Relaxed point defects in MgGeO3 (R3c)

Each is one defect in a periodic cell, named by the atoms that it adds and removes. Nearby atoms may have rearranged, and its site needn't be the most stable one. Unless it was free, the lattice is the bulk crystal's, which may come from another functional.

O in place of one Ge atom (Ge15Mg16O49, charge +1, atomic moments summing to 2.6 μB), loosely relaxed in r2SCAN:
80
Lattice="-4.9905 -8.6437 0 -9.9809 0 0 -4.9905 -2.8812 -8.7643" pbc="T T T"
O -8.463 -8.563 -7.96
O -15.57 -10.013 -7.867
O -10.6 -10.023 -7.887
O -13.474 -8.492 -7.875
O -10.86 -7.452 -7.916
O -15.842 -7.441 -7.87
O -13.102 -5.701 -7.886
O -8.062 -5.692 -7.908
O -10.973 -4.177 -7.861
O -5.944 -4.201 -7.906
O -13.332 -3.073 -7.886
O -8.344 -3.084 -7.907
Mg -17.438 -10.062 -7.162
Mg -12.474 -10.065 -7.155
Mg -14.967 -5.806 -7.151
Mg -9.964 -5.82 -7.081
Ge -14.972 -8.651 -6.568
Ge -9.956 -8.674 -6.595
Ge -7.364 -4.313 -6.648
Ge -12.541 -4.228 -6.611
O -9.085 -4.348 -5.96
O -11.67 -5.694 -5.941
O -9.321 -7.218 -5.821
O -8.955 -9.98 -5.689
O -13.961 -9.938 -5.684
O -16.588 -8.87 -5.655
O -11.593 -8.887 -5.689
O -14.373 -7.141 -5.659
O -6.512 -5.615 -5.669
O -14.141 -4.522 -5.712
O -11.839 -2.83 -5.652
O -6.83 -2.809 -5.709
Mg -12.462 -7.215 -4.971
Mg -7.587 -7.185 -5
Mg -9.963 -2.865 -4.974
Mg -4.985 -2.872 -4.955
Ge -12.453 -10.08 -4.406
Ge -7.49 -10.072 -4.392
Ge -5.003 -5.752 -4.391
O -9.834 -5.544 -3.936
O -13.112 -8.603 -3.491
O -8.102 -8.532 -3.474
O -11.145 -7.237 -3.458
O -6.091 -7.015 -3.497
O -13.382 -5.982 -3.503
O -8.497 -5.736 -3.546
O -10.491 -4.302 -3.505
O -5.598 -4.239 -3.489
O -8.478 -2.728 -3.494
O -3.47 -2.726 -3.48
O -10.846 -1.702 -3.481
O -5.862 -1.669 -3.482
Mg -9.972 -8.658 -2.787
Mg -14.985 -8.628 -2.835
Mg -12.471 -4.354 -2.791
Mg -7.437 -4.251 -2.754
Ge -12.488 -7.224 -2.158
Ge -4.966 -2.878 -2.193
Ge -7.448 -7.283 -2.12
Ge -9.915 -2.816 -2.136
O -6.459 -8.559 -1.292
O -14.126 -7.426 -1.326
O -9.101 -7.408 -1.327
O -11.831 -5.696 -1.333
O -6.882 -5.713 -1.34
O -8.958 -4.155 -1.289
O -3.96 -4.171 -1.315
O -11.551 -3.127 -1.34
O -6.587 -3.115 -1.293
O -4.364 -1.359 -1.307
O -9.305 -1.333 -1.282
O -11.476 -8.508 -1.249
Mg -9.972 -5.757 -0.588
Mg -4.986 -5.745 -0.619
Mg -7.433 -1.457 -0.592
Mg -2.496 -1.5 -0.626
Ge -14.949 -8.631 -0.014
Ge -12.472 -4.351 -0.005
Ge -7.468 -4.344 -0.002
Ge -5.011 -0.015 -0.001

O in place of one Ge atom (Ge15Mg16O49, charge -1, atomic moments summing to 0.9 μB), loosely relaxed in r2SCAN:
80
Lattice="-4.9905 -8.6437 0 -9.9809 0 0 -4.9905 -2.8812 -8.7643" pbc="T T T"
Ge -9.957 -2.901 -8.746
O -8.46 -8.569 -8.001
O -13.162 -5.668 -7.978
O -15.576 -10.007 -7.898
O -10.608 -10.012 -7.915
O -13.48 -8.485 -7.906
O -15.84 -7.435 -7.901
O -10.871 -7.414 -7.919
O -8.114 -5.704 -7.88
O -10.962 -4.174 -7.897
O -5.975 -4.182 -7.892
O -13.342 -3.089 -7.912
O -8.305 -3.06 -7.944
Mg -17.445 -10.084 -7.191
Mg -12.477 -10.058 -7.182
Mg -14.982 -5.777 -7.184
Mg -9.97 -5.756 -6.862
Ge -9.959 -8.681 -6.627
Ge -14.971 -8.639 -6.594
Ge -12.503 -4.314 -6.606
Ge -7.458 -4.293 -6.594
O -9.337 -7.28 -5.8
O -11.593 -5.543 -5.765
O -8.966 -9.995 -5.732
O -13.975 -9.929 -5.693
O -11.601 -8.858 -5.698
O -16.598 -8.838 -5.71
O -14.326 -7.139 -5.686
O -6.477 -5.631 -5.683
O -14.145 -4.527 -5.718
O -8.968 -4.465 -5.732
O -11.845 -2.782 -5.718
O -6.808 -2.764 -5.724
Mg -7.609 -7.181 -5.037
Mg -12.357 -7.109 -5.032
Mg -9.939 -2.977 -5.039
Mg -4.979 -2.881 -4.979
Ge -17.456 -10.093 -4.442
Ge -12.446 -10.07 -4.435
Ge -14.971 -5.768 -4.436
O -8.089 -8.597 -3.49
O -13.001 -8.5 -3.52
O -10.776 -7.046 -3.486
O -6.058 -7.032 -3.52
O -13.342 -5.996 -3.499
O -5.619 -4.263 -3.51
O -10.687 -3.981 -3.489
O -8.455 -2.674 -3.501
O -3.491 -2.735 -3.513
O -5.849 -1.662 -3.507
O -10.857 -1.618 -3.52
O -8.517 -6.083 -3.438
O -9.918 -5.936 -3.098
Mg -14.945 -8.62 -2.855
Mg -9.931 -8.723 -2.761
Mg -12.499 -4.323 -2.804
Mg -7.518 -4.308 -2.834
Ge -7.456 -7.283 -2.156
Ge -12.517 -7.208 -2.157
Ge -4.992 -2.901 -2.21
Ge -9.987 -2.832 -2.181
O -11.838 -5.692 -1.362
O -8.982 -4.172 -1.358
O -6.454 -8.553 -1.316
O -11.475 -8.488 -1.319
O -9.082 -7.48 -1.285
O -14.141 -7.421 -1.337
O -6.888 -5.713 -1.349
O -3.986 -4.19 -1.342
O -11.601 -3.088 -1.266
O -6.62 -3.116 -1.347
O -4.372 -1.398 -1.313
O -9.33 -1.331 -1.339
Mg -9.968 -5.773 -0.634
Mg -5.015 -5.736 -0.616
Mg -2.514 -1.467 -0.578
Mg -7.452 -1.45 -0.608
Ge -7.484 -4.298 -0.018
Ge -2.511 -4.31 -0.001
Ge -9.976 -0.01 -0.021

O in place of one Ge atom (Ge15Mg16O49, charge -3, atomic moments summing to 0.9 μB), loosely relaxed in r2SCAN:
80
Lattice="-4.9905 -8.6437 0 -9.9809 0 0 -4.9905 -2.8812 -8.7643" pbc="T T T"
O -8.472 -8.549 -7.968
O -13.144 -5.671 -7.954
O -8.322 -3.066 -7.967
O -15.582 -9.998 -7.926
O -10.604 -10.015 -7.912
O -13.478 -8.505 -7.92
O -15.83 -7.433 -7.912
O -10.86 -7.403 -7.888
O -8.122 -5.712 -7.871
O -10.951 -4.189 -7.871
O -5.981 -4.178 -7.894
O -13.346 -3.097 -7.898
Mg -17.446 -10.08 -7.198
Mg -12.487 -10.079 -7.191
Mg -14.973 -5.783 -7.192
Mg -9.98 -5.764 -6.814
Ge -14.964 -8.651 -6.617
Ge -9.976 -8.671 -6.6
Ge -12.499 -4.316 -6.588
Ge -7.465 -4.3 -6.595
O -14.003 -9.985 -5.74
O -8.973 -9.996 -5.732
O -11.641 -8.881 -5.728
O -16.608 -8.827 -5.74
O -9.35 -7.291 -5.744
O -14.312 -7.145 -5.721
O -6.455 -5.643 -5.715
O -11.612 -5.545 -5.736
O -14.158 -4.514 -5.733
O -8.966 -4.465 -5.735
O -11.851 -2.767 -5.723
O -6.81 -2.773 -5.737
Mg -7.584 -7.174 -5.032
Mg -12.355 -7.128 -4.961
Mg -9.981 -3.033 -4.965
Mg -4.99 -2.874 -4.975
Ge -17.447 -10.074 -4.428
Ge -12.498 -10.069 -4.43
Ge -14.977 -5.771 -4.433
O -13.183 -8.624 -3.528
O -8.099 -8.574 -3.508
O -5.985 -7.06 -3.514
O -13.418 -5.977 -3.5
O -8.153 -6.009 -3.464
O -5.626 -4.241 -3.523
O -8.458 -2.703 -3.508
O -3.488 -2.734 -3.517
O -5.863 -1.652 -3.518
O -10.87 -1.546 -3.52
O -11.163 -7.239 -3.421
O -10.686 -3.997 -3.414
O -9.578 -5.814 -3.329
Mg -14.974 -8.625 -2.808
Mg -9.981 -8.617 -2.826
Mg -12.464 -4.364 -2.831
Mg -7.483 -4.256 -2.787
Ge -12.469 -7.249 -2.21
Ge -7.432 -7.232 -2.175
Ge -10.026 -2.855 -2.214
Ge -4.977 -2.872 -2.224
O -6.463 -8.523 -1.305
O -9.071 -7.451 -1.324
O -14.105 -7.436 -1.321
O -11.883 -5.687 -1.322
O -6.832 -5.7 -1.282
O -3.991 -4.17 -1.347
O -8.943 -4.137 -1.314
O -6.59 -3.097 -1.328
O -9.361 -1.361 -1.315
O -4.361 -1.366 -1.342
O -11.491 -8.536 -1.234
O -11.617 -3.064 -1.228
Mg -9.973 -5.758 -0.754
Mg -4.966 -5.738 -0.607
Mg -7.476 -1.472 -0.594
Mg -2.524 -1.446 -0.583
Ge -7.476 -4.311 -0.004
Ge -2.5 -4.316 -0.019
Ge -9.969 -0.009 -0.023
Ge -4.996 -0.022 -0.009

Mg in place of one O atom (Ge16Mg17O47, charge +2), loosely relaxed in r2SCAN:
80
Lattice="-4.9905 -8.6437 0 -9.9809 0 0 -4.9905 -2.8812 -8.7643" pbc="T T T"
Ge -12.503 -7.202 -8.747
O -15.565 -10.008 -7.86
O -8.564 -8.564 -7.88
O -13.508 -8.476 -7.866
O -15.894 -7.462 -7.856
O -10.846 -7.508 -7.884
O -8.142 -5.735 -7.871
O -6.043 -4.28 -7.861
O -10.948 -4.166 -7.875
O -8.336 -3.099 -7.885
O -13.086 -5.698 -7.825
O -13.279 -3.131 -7.826
Mg -17.426 -10.093 -7.198
Mg -12.574 -10.064 -7.177
Mg -14.982 -5.837 -7.191
Mg -9.996 -5.749 -7.181
Mg -4.968 -2.981 -6.86
Ge -14.991 -8.65 -6.578
Ge -7.499 -4.372 -6.608
Ge -12.422 -4.303 -6.583
Ge -9.93 -8.509 -6.503
O -9.147 -10.05 -5.808
O -11.585 -8.874 -5.773
O -6.717 -2.799 -5.761
O -13.951 -9.935 -5.673
O -16.629 -8.884 -5.688
O -14.378 -7.13 -5.682
O -9.321 -7.061 -5.675
O -11.448 -5.6 -5.694
O -6.477 -5.598 -5.657
O -9.089 -4.518 -5.681
O -14.144 -4.423 -5.685
O -11.862 -2.79 -5.644
Mg -12.481 -7.177 -5.033
Mg -7.46 -7.183 -4.991
Mg -9.968 -2.877 -4.977
Mg -4.997 -2.86 -4.581
Ge -12.473 -10.066 -4.384
Ge -9.977 -5.714 -4.372
Ge -5.007 -5.741 -4.382
Ge -12.432 -1.443 -4.357
O -8.181 -8.564 -3.607
O -13.058 -8.532 -3.565
O -13.326 -5.92 -3.578
O -10.971 -7.036 -3.525
O -6.024 -7.029 -3.524
O -8.364 -5.951 -3.484
O -10.586 -4.221 -3.481
O -8.455 -2.725 -3.506
O -10.819 -1.665 -3.519
O -5.602 -4.264 -3.371
O -3.469 -2.669 -3.408
O -5.914 -1.631 -3.406
Mg -14.95 -8.618 -3.006
Mg -10 -8.623 -2.769
Mg -12.462 -4.294 -2.787
Mg -7.497 -4.307 -2.75
Ge -12.448 -7.169 -2.263
Ge -7.547 -7.182 -2.259
Ge -9.98 -2.847 -2.191
Ge -5.005 -2.851 -2.044
O -6.599 -8.578 -1.535
O -14.135 -7.308 -1.519
O -9.374 -1.279 -1.361
O -11.508 -8.458 -1.297
O -9.133 -7.413 -1.318
O -11.875 -5.68 -1.303
O -8.976 -4.136 -1.28
O -3.958 -4.14 -1.276
O -11.58 -3.104 -1.29
O -4.378 -1.332 -1.271
O -6.885 -5.753 -1.241
O -6.621 -3.106 -1.222
Mg -4.974 -5.684 -0.694
Mg -9.994 -5.748 -0.612
Mg -2.5 -1.471 -0.596
Mg -7.53 -1.396 -0.572
Ge -5.146 -8.437 -0.388
Ge -9.978 -8.627 -0.006
Ge -12.48 -4.335 -0.01

Mg in place of one O atom (Ge16Mg17O47, charge +4), loosely relaxed in r2SCAN:
80
Lattice="-4.9905 -8.6437 0 -9.9809 0 0 -4.9905 -2.8812 -8.7643" pbc="T T T"
Ge -14.974 -11.488 -8.755
Ge -12.508 -7.209 -8.74
O -13.488 -2.958 -8.058
O -5.869 -4.083 -8.049
O -8.6 -8.54 -7.87
O -10.859 -7.51 -7.865
O -8.084 -5.665 -7.864
O -15.562 -9.997 -7.838
O -13.53 -8.436 -7.832
O -15.906 -7.446 -7.839
O -13.097 -5.634 -7.841
O -11.014 -4.133 -7.848
O -8.341 -3.098 -7.843
Mg -17.447 -10.066 -7.234
Mg -15.002 -5.802 -7.224
Mg -9.987 -5.743 -7.201
Mg -12.685 -10.035 -7.109
Mg -4.95 -2.965 -6.803
Ge -15.024 -8.613 -6.568
Ge -9.945 -8.467 -6.467
Ge -12.401 -4.387 -6.52
Ge -7.589 -4.333 -6.547
O -9.178 -10.035 -5.816
O -11.599 -8.89 -5.761
O -6.713 -2.802 -5.817
O -16.654 -8.878 -5.671
O -14.399 -7.093 -5.662
O -9.306 -7.042 -5.653
O -11.449 -5.659 -5.676
O -6.468 -5.539 -5.721
O -9.158 -4.525 -5.677
O -14.122 -4.402 -5.708
O -11.927 -2.789 -5.722
O -13.996 -9.887 -5.618
Mg -12.494 -7.202 -4.999
Mg -7.454 -7.153 -4.979
Mg -10.015 -2.867 -5.018
Mg -5.021 -2.84 -4.563
Ge -5.001 -5.732 -4.376
Ge -12.45 -1.44 -4.354
Ge -12.494 -10.063 -4.337
Ge -9.975 -5.745 -4.344
O -8.447 -2.807 -3.6
O -8.143 -8.568 -3.54
O -13.06 -8.519 -3.533
O -10.976 -7.046 -3.495
O -6.039 -7.001 -3.523
O -8.359 -5.959 -3.465
O -13.349 -5.935 -3.526
O -10.627 -4.244 -3.504
O -10.843 -1.692 -3.522
O -5.587 -4.268 -3.376
O -3.481 -2.664 -3.405
O -5.932 -1.629 -3.376
Mg -14.977 -8.608 -3.175
Mg -12.482 -4.297 -2.766
Mg -9.988 -8.615 -2.747
Mg -7.474 -4.327 -2.746
Ge -9.973 -2.961 -2.265
Ge -12.457 -7.175 -2.228
Ge -7.514 -7.185 -2.221
Ge -4.991 -2.845 -2.041
O -9.174 -1.448 -1.56
O -6.491 -8.535 -1.402
O -14.183 -7.377 -1.443
O -11.494 -8.448 -1.274
O -9.096 -7.429 -1.277
O -11.896 -5.685 -1.273
O -8.963 -4.183 -1.291
O -3.94 -4.11 -1.253
O -11.544 -3.09 -1.277
O -6.87 -5.777 -1.192
O -6.597 -3.148 -1.216
O -4.397 -1.334 -1.228
Mg -4.958 -5.665 -0.735
Mg -9.997 -5.76 -0.604
Mg -7.407 -1.447 -0.594
Mg -2.507 -1.445 -0.605
Ge -9.882 -0.197 -0.547
Ge -2.498 -4.318 0.001

Mg in place of one O atom (Ge16Mg17O47, charge +3, atomic moments summing to 0.6 μB), loosely relaxed in r2SCAN:
80
Lattice="-4.9905 -8.6437 0 -9.9809 0 0 -4.9905 -2.8812 -8.7643" pbc="T T T"
Ge -12.505 -7.206 -8.747
O -5.954 -4.179 -7.95
O -15.565 -10.001 -7.851
O -13.519 -8.455 -7.85
O -8.576 -8.548 -7.872
O -10.853 -7.501 -7.874
O -8.11 -5.694 -7.872
O -10.988 -4.144 -7.869
O -13.389 -3.068 -7.942
O -8.337 -3.096 -7.869
O -15.897 -7.452 -7.849
O -13.095 -5.668 -7.842
Mg -17.438 -10.076 -7.213
Mg -14.99 -5.817 -7.207
Mg -9.994 -5.738 -7.187
Mg -12.623 -10.044 -7.148
Mg -4.982 -2.931 -6.817
Ge -15.006 -8.631 -6.573
Ge -12.431 -4.334 -6.575
Ge -7.534 -4.344 -6.592
Ge -9.945 -8.489 -6.49
O -9.158 -10.034 -5.802
O -11.596 -8.877 -5.761
O -6.723 -2.798 -5.779
O -13.971 -9.913 -5.651
O -16.639 -8.877 -5.68
O -14.387 -7.107 -5.674
O -9.32 -7.051 -5.665
O -11.459 -5.614 -5.69
O -6.472 -5.568 -5.698
O -9.116 -4.52 -5.685
O -14.14 -4.402 -5.704
O -11.901 -2.785 -5.694
Mg -12.487 -7.183 -5.015
Mg -7.461 -7.165 -4.985
Mg -9.993 -2.874 -5.007
Mg -5.003 -2.849 -4.565
Ge -12.486 -10.063 -4.361
Ge -9.977 -5.726 -4.364
Ge -5.005 -5.737 -4.383
Ge -12.438 -1.44 -4.356
O -8.155 -8.567 -3.566
O -13.064 -8.526 -3.545
O -10.975 -7.039 -3.513
O -6.029 -7.014 -3.522
O -8.362 -5.959 -3.477
O -13.344 -5.931 -3.546
O -10.607 -4.228 -3.496
O -8.455 -2.762 -3.546
O -10.829 -1.678 -3.524
O -5.595 -4.267 -3.378
O -3.47 -2.668 -3.404
O -5.925 -1.63 -3.391
Mg -14.967 -8.612 -3.068
Mg -9.992 -8.62 -2.763
Mg -12.472 -4.3 -2.776
Mg -7.486 -4.321 -2.752
Ge -12.449 -7.174 -2.245
Ge -7.523 -7.187 -2.234
Ge -9.976 -2.906 -2.233
Ge -4.997 -2.858 -2.039
O -6.531 -8.564 -1.465
O -14.142 -7.359 -1.453
O -9.28 -1.366 -1.446
O -11.497 -8.454 -1.288
O -9.112 -7.424 -1.299
O -11.883 -5.683 -1.29
O -8.97 -4.163 -1.291
O -3.954 -4.138 -1.262
O -11.563 -3.099 -1.286
O -4.39 -1.338 -1.251
O -6.877 -5.765 -1.217
O -6.61 -3.131 -1.224
Mg -4.969 -5.698 -0.697
Mg -9.993 -5.754 -0.609
Mg -2.508 -1.461 -0.612
Mg -7.459 -1.43 -0.599
Ge -14.972 -8.677 -0.424
Ge -9.981 -8.615 -0.002
Ge -12.479 -4.327 -0.004

Mg in place of one O atom (Ge16Mg17O47, charge +1, atomic moments summing to 0.8 μB), loosely relaxed in r2SCAN:
80
Lattice="-4.9905 -8.6437 0 -9.9809 0 0 -4.9905 -2.8812 -8.7643" pbc="T T T"
Ge -12.507 -7.176 -8.757
O -15.559 -10.002 -7.871
O -13.49 -8.473 -7.864
O -8.479 -8.537 -7.918
O -15.855 -7.447 -7.869
O -10.882 -7.409 -7.925
O -8.131 -5.723 -7.875
O -10.931 -4.177 -7.88
O -8.325 -3.077 -7.88
O -13.107 -5.671 -7.844
O -6.037 -4.276 -7.849
O -13.249 -3.115 -7.815
Mg -17.412 -10.074 -7.184
Mg -14.978 -5.819 -7.178
Mg -9.984 -5.776 -7.175
Mg -12.538 -10.042 -7.142
Mg -4.95 -2.924 -6.869
Ge -14.981 -8.644 -6.58
Ge -10.01 -8.627 -6.559
Ge -7.486 -4.365 -6.61
Ge -12.413 -4.298 -6.588
O -6.707 -2.801 -5.761
O -9.035 -10.09 -5.685
O -13.973 -9.938 -5.671
O -16.609 -8.878 -5.691
O -14.37 -7.123 -5.681
O -9.376 -7.132 -5.699
O -11.459 -5.605 -5.697
O -6.486 -5.612 -5.659
O -9.084 -4.537 -5.691
O -14.148 -4.419 -5.695
O -11.659 -8.862 -5.647
O -11.825 -2.814 -5.645
Mg -12.492 -7.164 -5.004
Mg -7.499 -7.202 -5.019
Mg -9.96 -2.888 -4.979
Mg -4.997 -2.877 -4.573
Ge -12.477 -10.034 -4.361
Ge -9.986 -5.744 -4.393
Ge -5.016 -5.745 -4.384
Ge -12.476 -1.458 -4.382
O -8.177 -8.559 -3.593
O -13.333 -5.909 -3.583
O -13.09 -8.525 -3.514
O -10.983 -7.04 -3.516
O -6.036 -7.037 -3.543
O -8.372 -5.959 -3.503
O -10.581 -4.235 -3.493
O -8.458 -2.723 -3.52
O -10.846 -1.677 -3.526
O -5.615 -4.277 -3.381
O -3.474 -2.689 -3.377
O -5.911 -1.637 -3.395
Mg -14.983 -8.625 -3.015
Mg -10 -8.623 -2.772
Mg -12.459 -4.299 -2.784
Mg -7.502 -4.313 -2.762
Ge -7.545 -7.187 -2.271
Ge -12.455 -7.162 -2.248
Ge -9.985 -2.851 -2.207
Ge -5.003 -2.851 -2.039
O -6.603 -8.588 -1.548
O -14.144 -7.281 -1.524
O -9.369 -1.29 -1.376
O -11.505 -8.454 -1.292
O -9.13 -7.413 -1.323
O -6.884 -5.756 -1.259
O -11.846 -5.668 -1.333
O -8.977 -4.141 -1.295
O -3.965 -4.143 -1.274
O -11.576 -3.101 -1.29
O -6.645 -3.084 -1.265
O -4.372 -1.328 -1.265
Mg -9.98 -5.751 -0.611
Mg -4.978 -5.679 -0.631
Mg -2.497 -1.469 -0.589
Mg -7.528 -1.386 -0.57
Ge -5.143 -8.443 -0.406
Ge -9.97 -8.627 -0.002
Ge -12.463 -4.336 -0.007

Mg in place of one Ge atom (Ge15Mg17O48, charge -2), relaxed in r2SCAN:
80
Lattice="-4.9905 -8.6437 0 -9.9809 0 0 -4.9905 -2.8812 -8.7643" pbc="T T T"
O -15.592 -10.007 -7.888
O -10.594 -10.011 -7.891
O -13.479 -8.501 -7.888
O -8.478 -8.523 -7.924
O -15.842 -7.425 -7.888
O -10.854 -7.411 -7.888
O -13.121 -5.683 -7.924
O -8.117 -5.694 -7.887
O -10.97 -4.184 -7.887
O -5.993 -4.17 -7.891
O -13.355 -3.107 -7.891
O -8.342 -3.083 -7.923
Mg -17.462 -10.092 -7.184
Mg -12.474 -10.081 -7.184
Mg -14.978 -5.766 -7.184
Mg -9.982 -5.766 -7.062
Ge -14.972 -8.646 -6.587
Ge -9.966 -8.644 -6.586
Ge -12.483 -4.338 -6.586
Ge -7.496 -4.312 -6.585
O -13.984 -9.961 -5.71
O -8.976 -9.97 -5.714
O -11.614 -8.873 -5.705
O -16.605 -8.846 -5.71
O -9.35 -7.202 -5.73
O -14.327 -7.135 -5.71
O -11.54 -5.593 -5.73
O -6.475 -5.625 -5.704
O -14.127 -4.535 -5.714
O -9.054 -4.502 -5.729
O -11.855 -2.8 -5.706
O -6.842 -2.793 -5.714
Mg -12.429 -7.177 -4.964
Mg -7.533 -7.178 -4.963
Mg -9.98 -2.937 -4.963
Mg -4.99 -2.883 -4.984
Ge -17.46 -10.084 -4.408
Ge -12.481 -10.081 -4.407
Ge -14.973 -5.771 -4.408
Mg -9.981 -5.764 -4.34
O -13.136 -8.599 -3.513
O -8.105 -8.599 -3.501
O -5.946 -7.077 -3.513
O -13.376 -5.969 -3.501
O -5.621 -4.245 -3.513
O -8.461 -2.721 -3.5
O -3.491 -2.747 -3.511
O -5.857 -1.653 -3.512
O -10.861 -1.612 -3.513
O -11.075 -7.12 -3.427
O -8.262 -6.034 -3.425
O -10.606 -4.137 -3.427
Mg -14.972 -8.646 -2.792
Mg -9.983 -8.623 -2.802
Mg -12.454 -4.334 -2.802
Mg -7.504 -4.338 -2.802
Ge -12.451 -7.224 -2.218
Ge -7.482 -7.174 -2.217
Ge -10.009 -2.896 -2.216
Ge -4.991 -2.884 -2.217
O -11.489 -8.525 -1.267
O -6.484 -8.485 -1.316
O -14.086 -7.435 -1.316
O -9.109 -7.441 -1.298
O -11.866 -5.685 -1.299
O -6.836 -5.693 -1.267
O -8.968 -4.172 -1.298
O -3.994 -4.176 -1.326
O -11.618 -3.08 -1.266
O -6.61 -3.102 -1.326
O -9.373 -1.378 -1.317
O -4.369 -1.376 -1.326
Mg -9.98 -5.765 -0.626
Mg -4.97 -5.761 -0.602
Mg -7.493 -1.46 -0.602
Mg -2.506 -1.427 -0.601
Ge -14.971 -8.645 -0.025
Ge -7.478 -4.324 -0.017
Ge -2.498 -4.317 -0.017
Ge -4.994 -0.008 -0.017

Mg in place of one Ge atom (Ge15Mg17O48, charge -1, atomic moments summing to 0.9 μB), loosely relaxed in r2SCAN:
80
Lattice="-4.9905 -8.6437 0 -9.9809 0 0 -4.9905 -2.8812 -8.7643" pbc="T T T"
O -15.589 -10.009 -7.884
O -10.596 -10.012 -7.89
O -13.479 -8.495 -7.884
O -8.476 -8.526 -7.924
O -15.847 -7.427 -7.884
O -10.854 -7.416 -7.888
O -13.124 -5.688 -7.926
O -8.116 -5.696 -7.883
O -10.971 -4.18 -7.881
O -5.993 -4.173 -7.889
O -13.354 -3.109 -7.889
O -8.342 -3.08 -7.925
Mg -17.46 -10.094 -7.184
Mg -12.475 -10.077 -7.184
Mg -14.981 -5.768 -7.182
Mg -9.983 -5.768 -7.089
Ge -9.967 -8.654 -6.595
Ge -14.973 -8.647 -6.587
Ge -12.49 -4.331 -6.591
Ge -7.488 -4.307 -6.597
O -8.975 -9.97 -5.712
O -13.976 -9.95 -5.705
O -16.6 -8.858 -5.704
O -11.606 -8.866 -5.696
O -9.349 -7.204 -5.735
O -14.342 -7.135 -5.705
O -11.544 -5.6 -5.745
O -6.486 -5.618 -5.693
O -14.126 -4.539 -5.71
O -9.056 -4.494 -5.737
O -11.856 -2.81 -5.694
O -6.844 -2.792 -5.712
Mg -12.449 -7.175 -4.983
Mg -7.524 -7.194 -4.979
Mg -9.972 -2.916 -4.982
Mg -4.99 -2.884 -4.983
Ge -17.471 -10.088 -4.41
Ge -12.472 -10.085 -4.414
Ge -14.973 -5.763 -4.406
Mg -9.979 -5.758 -4.383
O -13.11 -8.59 -3.51
O -8.102 -8.594 -3.5
O -5.961 -7.067 -3.511
O -13.37 -5.977 -3.5
O -5.616 -4.245 -3.506
O -8.469 -2.718 -3.499
O -3.494 -2.743 -3.507
O -5.86 -1.656 -3.508
O -10.862 -1.63 -3.515
O -11.059 -7.103 -3.418
O -8.255 -6.033 -3.434
O -10.607 -4.14 -3.427
Mg -14.968 -8.644 -2.795
Mg -9.978 -8.64 -2.793
Mg -12.471 -4.329 -2.796
Mg -7.494 -4.326 -2.799
Ge -12.465 -7.218 -2.199
Ge -7.482 -7.191 -2.2
Ge -10.003 -2.885 -2.198
Ge -4.991 -2.885 -2.211
O -11.487 -8.517 -1.271
O -6.479 -8.495 -1.316
O -14.095 -7.436 -1.314
O -9.113 -7.435 -1.304
O -11.857 -5.684 -1.308
O -6.845 -5.696 -1.271
O -8.974 -4.179 -1.31
O -3.991 -4.177 -1.322
O -11.615 -3.084 -1.27
O -6.612 -3.105 -1.321
O -9.368 -1.372 -1.315
O -4.372 -1.377 -1.32
Mg -9.981 -5.765 -0.61
Mg -4.974 -5.761 -0.605
Mg -7.489 -1.457 -0.604
Mg -2.507 -1.431 -0.604
Ge -14.972 -8.646 -0.018
Ge -7.476 -4.326 -0.014
Ge -2.5 -4.318 -0.013
Ge -4.993 -0.007 -0.014

Ge in place of one O atom (Ge17Mg16O47, charge +2), loosely relaxed in r2SCAN:
80
Lattice="-4.9905 -8.6437 0 -9.9809 0 0 -4.9905 -2.8812 -8.7643" pbc="T T T"
O -6.011 -4.432 -8.046
O -15.518 -10.007 -7.854
O -8.504 -8.511 -7.898
O -13.497 -8.432 -7.862
O -10.878 -7.308 -7.923
O -13.091 -5.658 -7.878
O -8.14 -5.727 -7.903
O -10.965 -4.137 -7.878
O -8.313 -3.111 -7.922
O -15.856 -7.442 -7.849
O -13.324 -3.1 -7.795
Mg -17.371 -10.053 -7.174
Mg -14.932 -5.81 -7.151
Mg -9.97 -5.657 -7.171
Ge -10.154 -10.58 -7.131
Mg -12.746 -10.043 -7.13
Ge -7.426 -4.395 -6.712
Ge -15.003 -8.613 -6.556
Ge -10.196 -8.36 -6.568
Ge -12.467 -4.297 -6.56
O -6.537 -2.749 -6.03
O -8.998 -10.116 -5.688
O -16.61 -8.886 -5.668
O -9.365 -7.068 -5.666
O -11.446 -5.584 -5.683
O -6.476 -5.601 -5.682
O -14.094 -4.547 -5.657
O -9.007 -4.506 -5.714
O -11.81 -2.816 -5.652
O -13.986 -9.92 -5.625
O -11.768 -8.755 -5.603
O -14.378 -7.132 -5.643
Mg -7.487 -7.207 -4.991
Mg -9.938 -2.902 -5.002
Mg -12.528 -7.085 -4.913
Mg -4.95 -2.974 -4.75
Ge -9.976 -5.754 -4.366
Ge -5.014 -5.761 -4.379
Ge -12.444 -1.501 -4.367
Ge -12.508 -9.941 -4.289
O -8.133 -8.603 -3.556
O -8.417 -2.734 -3.572
O -10.996 -7.029 -3.483
O -6.031 -7.04 -3.499
O -13.389 -5.955 -3.455
O -8.361 -5.991 -3.484
O -10.574 -4.241 -3.51
O -10.823 -1.692 -3.496
O -5.887 -1.65 -3.515
O -13.136 -8.495 -3.427
O -5.627 -4.268 -3.44
O -3.481 -2.735 -3.419
Mg -15.015 -8.622 -2.916
Mg -9.993 -8.631 -2.804
Mg -12.464 -4.336 -2.778
Mg -7.493 -4.33 -2.801
Ge -12.5 -7.194 -2.157
Ge -7.507 -7.214 -2.222
Ge -9.988 -2.928 -2.238
Ge -5.001 -2.887 -2.135
O -6.54 -8.607 -1.428
O -9.276 -1.424 -1.402
O -11.486 -8.479 -1.287
O -14.153 -7.442 -1.309
O -9.108 -7.435 -1.31
O -11.858 -5.701 -1.288
O -8.967 -4.192 -1.332
O -3.971 -4.151 -1.297
O -11.583 -3.156 -1.332
O -6.636 -3.111 -1.316
O -4.415 -1.359 -1.308
O -6.855 -5.774 -1.213
Mg -4.941 -5.707 -0.683
Mg -2.557 -1.533 -0.686
Mg -9.978 -5.765 -0.599
Mg -7.438 -1.435 -0.573
Ge -10.062 -0.236 -0.279
Ge -9.971 -8.637 -0.028
Ge -12.468 -4.352 -0.001
Ge -7.522 -4.284 -0.029
